Relaxed structures: R-3m Pt3Te4(0001) on Pnma LaYO3(110)

9 cells of Pt3Te4(0001) on 2 of LaYO3(110), with [11-20] along [001]; the film is strained by +0.5% and −2.1% in the plane and +1.5% along its normal. The learned potential PET-MAD placed the film on the substrate, for up to three pairs of terminations. DFT then relaxed up to 6 Å on each side of the interface, with the rest of the substrate held and the rest of the film rigid, and the same atoms of each slab alone.

The interface (32 La, 96 O, 27 Pt, 36 Te and 32 Y atoms), relaxed in r2SCAN+rVV10:
223
Lattice="-11.7352 0 0 -5.8676 -10.437 0 0 0 44.8" pbc="T T F"
La -11.734 -10.031 6.582
La -5.867 -10.031 6.582
O -10.756 -1.632 6.904
O -4.888 -1.632 6.904
O -13.873 -10.361 6.988
O -8.005 -10.361 6.988
O -12.489 -7.856 7.267
O -6.622 -7.856 7.267
Y -14.487 -8.408 7.959
Y -8.62 -8.408 7.959
Y -11.678 -3.231 7.997
Y -5.811 -3.231 7.997
O -16.387 -9.637 8.509
O -10.52 -9.637 8.509
La -9.005 -1.242 8.74
La -3.137 -1.242 8.74
O -15.405 -6.634 8.848
O -9.538 -6.634 8.848
O -12.652 -4.825 9.159
O -6.785 -4.825 9.159
O -9.985 -3.404 9.221
O -4.117 -3.404 9.221
La -11.731 -6.997 9.313
La -5.863 -6.997 9.313
O -12.551 -1.786 9.329
O -6.683 -1.786 9.329
O -13.568 -9.122 9.746
O -7.701 -9.122 9.746
Y -8.749 -5.037 10.211
Y -2.882 -5.037 10.211
Y -11.741 -10.291 10.376
Y -5.874 -10.291 10.376
O -9.935 -0.982 10.932
O -4.068 -0.982 10.932
O -10.996 -8.359 11.284
O -5.128 -8.359 11.284
La -11.634 -3.218 11.338
La -5.766 -3.218 11.338
O -13.558 -6.596 11.505
O -7.69 -6.596 11.505
O -10.533 -5.271 11.641
O -4.665 -5.271 11.641
La -14.589 -8.676 11.827
La -8.722 -8.676 11.827
O -8.036 -3.546 11.849
O -2.169 -3.546 11.849
O -6.994 -0.435 12.165
O -1.126 -0.435 12.165
Y -11.735 -6.817 12.782
Y -5.868 -6.817 12.782
Y -8.801 -1.598 12.782
Y -2.934 -1.598 12.782
O -10.609 -2.761 13.399
O -4.741 -2.761 13.399
O -15.433 -10.098 13.721
O -9.565 -10.098 13.721
La -8.895 -4.915 13.771
La -3.027 -4.915 13.771
O -12.861 -8.376 13.953
O -6.994 -8.376 13.953
O -9.928 -7.026 14.082
O -4.06 -7.026 14.082
O -12.499 -5.303 14.313
O -6.631 -5.303 14.313
La -5.961 -0.049 14.263
La -0.093 -0.049 14.263
O -7.675 -2.203 14.635
O -1.808 -2.203 14.635
Y -14.669 -8.584 15.252
Y -8.801 -8.584 15.252
Y -11.735 -3.366 15.252
Y -5.868 -3.366 15.252
O -9.928 -4.528 15.869
O -4.06 -4.528 15.869
La -11.642 -6.683 16.241
La -5.774 -6.683 16.241
O -10.972 -1.429 16.191
O -5.104 -1.429 16.191
O -13.543 -10.143 16.422
O -7.675 -10.143 16.422
O -16.477 -8.793 16.551
O -10.609 -8.793 16.551
La -8.708 -1.816 16.733
La -2.841 -1.816 16.733
O -13.905 -7.071 16.783
O -8.038 -7.071 16.783
O -12.861 -3.971 17.105
O -6.994 -3.971 17.105
Y -11.735 -10.352 17.722
Y -5.868 -10.352 17.722
Y -8.801 -5.134 17.722
Y -2.934 -5.134 17.722
O -10.609 -6.296 18.339
O -4.741 -6.296 18.339
La -14.762 -8.451 18.711
La -8.895 -8.451 18.711
O -9.565 -3.197 18.661
O -3.697 -3.197 18.661
O -6.994 -1.474 18.892
O -1.126 -1.474 18.892
O -9.928 -0.124 19.021
O -4.06 -0.124 19.021
La -11.828 -3.584 19.202
La -5.961 -3.584 19.202
O -12.499 -8.839 19.253
O -6.631 -8.839 19.253
O -13.543 -5.739 19.575
O -7.675 -5.739 19.575
Y -11.735 -6.901 20.192
Y -5.868 -6.901 20.192
Y -8.801 -1.683 20.192
Y -2.934 -1.683 20.192
O -15.839 -8.095 20.791
O -9.936 -8.04 20.834
La -17.505 -10.269 21.162
La -11.651 -10.259 21.176
O -10.922 -4.994 21.17
O -5.102 -4.994 21.167
O -13.428 -3.208 21.342
O -7.593 -3.244 21.357
O -10.575 -1.911 21.514
O -4.737 -1.919 21.494
O -8.067 -0.143 21.64
La -14.541 -5.274 21.686
La -8.652 -5.283 21.68
O -2.195 -0.119 21.656
O -12.883 -7.503 22.006
O -7.064 -7.45 22.012
Y -14.654 -8.659 22.551
Y -8.792 -8.675 22.586
Y -11.655 -3.492 22.78
Y -5.786 -3.503 22.79
O -10.606 -9.809 23.267
O -16.517 -9.729 23.256
La -8.818 -1.522 23.601
La -2.905 -1.531 23.608
O -15.393 -6.759 23.726
O -12.898 -5.083 23.739
O -9.657 -3.838 23.791
O -3.79 -3.741 23.752
O -6.983 -5.129 23.888
La -5.931 -7.29 24.095
O -6.65 -1.968 24.118
O -12.424 -1.865 24.089
La -11.91 -7.298 24.205
O -9.399 -6.953 24.217
O -13.41 -9.412 24.288
O -7.522 -9.308 24.371
Y -14.513 -5.213 25.065
Y -5.759 -0.216 25.052
Y -11.6 -0.111 25.086
Y -8.638 -5.141 25.161
O -9.569 -0.68 25.584
O -3.69 -0.66 25.584
O -5.154 -8.516 25.931
O -13.494 -6.879 25.908
O -11.159 -8.716 25.968
La -8.98 -8.813 26.07
La -14.68 -8.893 26.155
O -7.663 -6.621 26.672
Te -5.231 -3.526 28.433
Te -11.151 -6.965 28.547
Te -13.088 -3.595 28.461
Te -9.166 -3.559 28.464
Te -11.155 -0.116 28.521
Te -7.117 -0.135 28.545
Te -7.259 -6.921 28.601
Te -15.064 -6.922 28.739
Te -3.334 -0.165 28.742
Pt -15.01 -9.344 29.695
Pt -7.203 -9.305 29.727
Pt -11.142 -9.263 29.807
Pt -9.206 -5.8 29.835
Pt -5.306 -5.736 29.813
Pt -3.291 -2.469 29.824
Pt -11.138 -2.389 29.753
Pt -7.2 -2.405 29.777
Pt -13.061 -5.799 29.865
Pt -5.222 -8.122 31.212
Pt -9.174 -1.197 31.213
Pt -1.345 -1.161 31.238
Pt -13.124 -8.135 31.277
Pt -9.179 -8.136 31.276
Pt -3.331 -4.697 31.33
Pt -11.131 -4.647 31.311
Pt -7.253 -4.627 31.325
Pt -5.249 -1.18 31.262
Te -16.969 -10.409 32.465
Te -9.164 -10.418 32.541
Te -11.146 -6.961 32.517
Te -7.183 -6.965 32.47
Te -13.1 -3.438 32.487
Te -9.189 -3.426 32.529
Te -5.271 -3.446 32.513
Te -7.222 -0.004 32.498
Te -15.042 -6.981 32.601
Te -15.069 -9.239 35.221
Te -11.157 -9.239 35.221
Te -7.245 -9.239 35.221
Te -13.113 -5.76 35.221
Te -9.201 -5.76 35.221
Te -5.289 -5.76 35.221
Te -11.157 -2.281 35.221
Te -7.245 -2.281 35.221
Te -3.333 -2.281 35.221
Pt -13.112 -8.059 36.623
Pt -9.2 -8.059 36.623
Pt -5.289 -8.059 36.623
Pt -11.156 -4.58 36.623
Pt -7.245 -4.58 36.623
Pt -3.333 -4.58 36.623
Pt -9.2 -1.101 36.623
Pt -5.289 -1.101 36.623
Pt -1.377 -1.101 36.623
Te -17.023 -10.354 38.049
Te -13.111 -10.354 38.049
Te -9.199 -10.354 38.049
Te -15.067 -6.875 38.049
Te -11.155 -6.875 38.049
Te -7.243 -6.875 38.049
Te -13.111 -3.396 38.049
Te -9.199 -3.396 38.049
Te -5.287 -3.396 38.049

The strained slab of R-3m Pt3Te4(0001) alone (27 Pt and 36 Te atoms), relaxed in r2SCAN+rVV10:
63
Lattice="-11.7352 0 0 -5.8676 -10.437 0 0 0 23.04" pbc="T T F"
Te -14.754 -7.334 6.773
Te -10.843 -7.334 6.773
Te -6.931 -7.334 6.773
Te -12.799 -3.855 6.773
Te -8.887 -3.855 6.773
Te -4.975 -3.855 6.773
Te -10.843 -0.376 6.773
Te -6.931 -0.376 6.773
Te -3.019 -0.376 6.773
Pt -14.759 -9.624 8.017
Pt -10.848 -9.624 8.017
Pt -6.936 -9.624 8.017
Pt -12.804 -6.145 8.017
Pt -8.892 -6.145 8.017
Pt -4.98 -6.145 8.017
Pt -10.848 -2.666 8.017
Pt -6.936 -2.666 8.017
Pt -3.024 -2.666 8.017
Pt -12.816 -8.449 9.493
Pt -8.905 -8.449 9.493
Pt -4.993 -8.449 9.493
Pt -10.86 -4.97 9.493
Pt -6.949 -4.97 9.493
Pt -3.037 -4.97 9.493
Pt -8.905 -1.491 9.493
Pt -4.993 -1.491 9.493
Pt -1.081 -1.491 9.493
Te -14.768 -7.257 10.739
Te -10.856 -7.257 10.739
Te -6.945 -7.257 10.739
Te -12.812 -3.777 10.739
Te -8.9 -3.777 10.739
Te -4.989 -3.777 10.739
Te -10.856 -0.298 10.739
Te -6.945 -0.298 10.739
Te -3.033 -0.298 10.739
Te -14.774 -9.546 13.452
Te -10.863 -9.546 13.452
Te -6.951 -9.546 13.452
Te -12.819 -6.067 13.452
Te -8.907 -6.067 13.452
Te -4.995 -6.067 13.452
Te -10.863 -2.588 13.452
Te -6.951 -2.588 13.452
Te -3.039 -2.588 13.452
Pt -12.818 -8.365 14.854
Pt -8.906 -8.365 14.854
Pt -4.995 -8.365 14.854
Pt -10.862 -4.886 14.854
Pt -6.95 -4.886 14.854
Pt -3.039 -4.886 14.854
Pt -8.906 -1.407 14.854
Pt -4.995 -1.407 14.854
Pt -1.083 -1.407 14.854
Te -14.773 -7.181 16.279
Te -10.861 -7.181 16.279
Te -6.949 -7.181 16.279
Te -12.817 -3.702 16.279
Te -8.905 -3.702 16.279
Te -4.993 -3.702 16.279
Te -10.861 -0.223 16.279
Te -6.949 -0.223 16.279
Te -3.037 -0.223 16.279

The interface (32 La, 96 O, 27 Pt, 36 Te and 32 Y atoms), relaxed in r2SCAN+rVV10:
223
Lattice="-11.7352 0 0 -5.8676 -10.437 0 0 0 44.8" pbc="T T F"
La -11.734 -10.031 6.583
La -5.867 -10.031 6.583
O -10.756 -1.632 6.906
O -4.888 -1.632 6.906
O -13.873 -10.361 6.99
O -8.005 -10.361 6.99
O -12.489 -7.856 7.269
O -6.622 -7.856 7.269
Y -14.487 -8.408 7.961
Y -8.62 -8.408 7.961
Y -11.678 -3.231 7.999
Y -5.811 -3.231 7.999
O -16.387 -9.637 8.511
O -10.52 -9.637 8.511
La -9.005 -1.242 8.742
La -3.137 -1.242 8.742
O -15.405 -6.634 8.849
O -9.538 -6.634 8.849
O -12.652 -4.825 9.161
O -6.785 -4.825 9.161
O -9.985 -3.404 9.223
O -4.117 -3.404 9.223
La -11.731 -6.997 9.315
La -5.863 -6.997 9.315
O -12.551 -1.786 9.331
O -6.683 -1.786 9.331
O -13.568 -9.122 9.748
O -7.701 -9.122 9.748
Y -8.749 -5.037 10.213
Y -2.882 -5.037 10.213
Y -11.741 -10.291 10.378
Y -5.874 -10.291 10.378
O -9.935 -0.982 10.934
O -4.068 -0.982 10.934
O -10.996 -8.359 11.286
O -5.128 -8.359 11.286
La -11.634 -3.218 11.34
La -5.766 -3.218 11.34
O -13.558 -6.596 11.507
O -7.69 -6.596 11.507
O -10.533 -5.271 11.642
O -4.665 -5.271 11.642
La -14.589 -8.676 11.829
La -8.722 -8.676 11.829
O -8.036 -3.546 11.851
O -2.169 -3.546 11.851
O -6.994 -0.435 12.168
O -1.126 -0.435 12.168
Y -11.735 -6.817 12.784
Y -5.868 -6.817 12.784
Y -8.801 -1.598 12.784
Y -2.934 -1.598 12.784
O -10.609 -2.761 13.401
O -4.741 -2.761 13.401
O -15.433 -10.098 13.723
O -9.565 -10.098 13.723
La -8.895 -4.915 13.773
La -3.027 -4.915 13.773
O -12.861 -8.376 13.955
O -6.994 -8.376 13.955
O -9.928 -7.026 14.084
O -4.06 -7.026 14.084
O -12.499 -5.303 14.315
O -6.631 -5.303 14.315
La -5.961 -0.049 14.265
La -0.093 -0.049 14.265
O -7.675 -2.203 14.637
O -1.808 -2.203 14.637
Y -14.669 -8.584 15.254
Y -8.801 -8.584 15.254
Y -11.735 -3.366 15.254
Y -5.868 -3.366 15.254
O -9.928 -4.528 15.871
O -4.06 -4.528 15.871
La -11.642 -6.683 16.243
La -5.774 -6.683 16.243
O -10.972 -1.429 16.193
O -5.104 -1.429 16.193
O -13.543 -10.143 16.424
O -7.675 -10.143 16.424
O -16.477 -8.793 16.553
O -10.609 -8.793 16.553
La -8.708 -1.816 16.735
La -2.841 -1.816 16.735
O -13.905 -7.071 16.785
O -8.038 -7.071 16.785
O -12.861 -3.971 17.107
O -6.994 -3.971 17.107
Y -11.735 -10.352 17.724
Y -5.868 -10.352 17.724
Y -8.801 -5.134 17.724
Y -2.934 -5.134 17.724
O -10.609 -6.296 18.34
O -4.741 -6.296 18.34
La -14.762 -8.451 18.713
La -8.895 -8.451 18.713
O -9.565 -3.197 18.663
O -3.697 -3.197 18.663
O -6.994 -1.474 18.894
O -1.126 -1.474 18.894
O -9.928 -0.124 19.023
O -4.06 -0.124 19.023
La -11.828 -3.584 19.204
La -5.961 -3.584 19.204
O -12.499 -8.839 19.255
O -6.631 -8.839 19.255
O -13.543 -5.739 19.577
O -7.675 -5.739 19.577
Y -11.735 -6.901 20.194
Y -5.868 -6.901 20.194
Y -8.801 -1.683 20.194
Y -2.934 -1.683 20.194
O -15.838 -8.096 20.792
O -9.933 -8.039 20.84
La -11.648 -10.261 21.172
La -5.781 -10.274 21.16
O -10.928 -4.993 21.169
O -5.109 -4.997 21.169
O -13.431 -3.205 21.349
O -7.601 -3.251 21.364
O -10.579 -1.915 21.514
O -4.743 -1.927 21.493
O -8.062 -0.15 21.645
La -14.546 -5.275 21.682
La -8.664 -5.289 21.677
O -2.202 -0.123 21.67
O -12.878 -7.518 22.011
O -7.065 -7.468 22.008
Y -14.656 -8.67 22.55
Y -8.8 -8.675 22.607
Y -11.661 -3.495 22.786
Y -5.795 -3.515 22.794
O -16.534 -9.729 23.249
O -10.619 -9.813 23.273
La -8.831 -1.54 23.598
La -2.901 -1.538 23.616
O -15.39 -6.742 23.673
O -12.901 -5.09 23.751
O -9.666 -3.843 23.788
O -3.797 -3.738 23.757
O -6.978 -5.161 23.904
La -5.91 -7.312 24.067
O -6.667 -1.991 24.126
O -12.417 -1.86 24.1
La -11.934 -7.312 24.215
O -9.443 -6.969 24.198
O -13.424 -9.42 24.298
O -7.523 -9.282 24.412
Y -5.76 -0.244 25.039
Y -14.538 -5.238 25.052
Y -11.591 -0.098 25.096
Y -8.658 -5.176 25.156
O -9.57 -0.693 25.588
O -3.712 -0.678 25.588
O -5.08 -8.518 25.915
O -13.531 -6.893 25.909
O -11.212 -8.759 26.024
La -9.024 -8.817 26.111
La -14.624 -8.954 26.206
O -7.949 -6.576 26.782
Te -6.935 -7.154 28.468
Te -4.921 -3.781 28.639
Te -8.914 -3.741 28.613
Te -10.909 -7.179 28.66
Te -12.814 -3.747 28.711
Te -2.938 -0.363 28.74
Te -6.918 -0.302 28.666
Te -10.85 -0.239 28.794
Te -14.825 -7.208 28.913
Pt -8.86 -8.391 29.978
Pt -6.937 -4.945 29.991
Pt -12.776 -8.429 30.122
Pt -10.838 -4.933 30.092
Pt -8.854 -1.48 30.1
Pt -4.945 -1.481 30.081
Pt -3.02 -4.91 30.182
Pt -1.037 -1.466 30.191
Pt -4.934 -8.444 30.282
Te -8.865 -6.121 31.402
Te -10.773 -9.589 31.451
Te -6.951 -9.554 31.505
Te -12.77 -6.111 31.529
Te -5.04 -6.112 31.507
Te -6.9 -2.684 31.46
Te -10.801 -2.643 31.533
Te -14.598 -9.709 31.624
Te -3.025 -2.629 31.552
Te -14.731 -7.308 34.186
Te -10.82 -7.308 34.186
Te -6.908 -7.308 34.186
Te -12.775 -3.829 34.186
Te -8.864 -3.829 34.186
Te -4.952 -3.829 34.186
Te -10.82 -0.35 34.186
Te -6.908 -0.35 34.186
Te -2.996 -0.35 34.186
Pt -12.773 -8.495 35.436
Pt -8.861 -8.495 35.436
Pt -4.949 -8.495 35.436
Pt -10.817 -5.016 35.436
Pt -6.905 -5.016 35.436
Pt -2.994 -5.016 35.436
Pt -8.861 -1.537 35.436
Pt -4.949 -1.537 35.436
Pt -1.038 -1.537 35.436
Pt -14.727 -9.674 36.92
Pt -10.816 -9.674 36.92
Pt -6.904 -9.674 36.92
Pt -12.771 -6.195 36.92
Pt -8.86 -6.195 36.92
Pt -4.948 -6.195 36.92
Pt -10.816 -2.716 36.92
Pt -6.904 -2.716 36.92
Pt -2.992 -2.716 36.92
Te -14.727 -7.384 38.152
Te -10.815 -7.384 38.152
Te -6.904 -7.384 38.152
Te -12.771 -3.905 38.152
Te -8.86 -3.905 38.152
Te -4.948 -3.905 38.152
Te -10.815 -0.426 38.152
Te -6.904 -0.426 38.152
Te -2.992 -0.426 38.152

The strained slab of R-3m Pt3Te4(0001) alone (27 Pt and 36 Te atoms), relaxed in r2SCAN+rVV10:
63
Lattice="-11.7352 0 0 -5.8676 -10.437 0 0 0 23.04" pbc="T T F"
Te -14.687 -7.472 6.804
Te -10.772 -7.471 6.805
Te -6.862 -7.468 6.801
Te -12.729 -3.994 6.804
Te -8.821 -3.99 6.805
Te -4.904 -3.991 6.804
Te -10.773 -0.512 6.804
Te -6.863 -0.513 6.805
Te -2.952 -0.512 6.802
Pt -12.728 -8.651 8.213
Pt -8.815 -8.652 8.213
Pt -4.907 -8.651 8.213
Pt -10.773 -5.173 8.216
Pt -6.861 -5.171 8.212
Pt -2.949 -5.173 8.214
Pt -8.817 -1.694 8.216
Pt -4.905 -1.694 8.214
Pt -0.994 -1.695 8.21
Te -14.685 -9.829 9.602
Te -10.774 -9.829 9.603
Te -6.862 -9.831 9.602
Te -12.73 -6.352 9.604
Te -8.818 -6.351 9.602
Te -4.908 -6.348 9.602
Te -10.775 -2.871 9.602
Te -6.861 -2.872 9.603
Te -2.951 -2.872 9.602
Te -14.673 -7.536 12.315
Te -10.762 -7.536 12.315
Te -6.85 -7.536 12.315
Te -12.717 -4.057 12.315
Te -8.806 -4.057 12.315
Te -4.894 -4.057 12.315
Te -10.762 -0.578 12.315
Te -6.85 -0.578 12.315
Te -2.938 -0.578 12.315
Pt -16.627 -8.722 13.564
Pt -12.715 -8.722 13.564
Pt -8.803 -8.722 13.564
Pt -14.671 -5.243 13.564
Pt -10.759 -5.243 13.564
Pt -6.847 -5.243 13.564
Pt -12.715 -1.764 13.564
Pt -8.803 -1.764 13.564
Pt -4.892 -1.764 13.564
Pt -14.669 -9.901 15.049
Pt -10.758 -9.901 15.049
Pt -6.846 -9.901 15.049
Pt -12.713 -6.422 15.049
Pt -8.802 -6.422 15.049
Pt -4.89 -6.422 15.049
Pt -10.758 -2.943 15.049
Pt -6.846 -2.943 15.049
Pt -2.934 -2.943 15.049
Te -14.669 -7.611 16.281
Te -10.758 -7.611 16.281
Te -6.846 -7.611 16.281
Te -12.713 -4.132 16.281
Te -8.802 -4.132 16.281
Te -4.89 -4.132 16.281
Te -10.758 -0.653 16.281
Te -6.846 -0.653 16.281
Te -2.934 -0.653 16.281
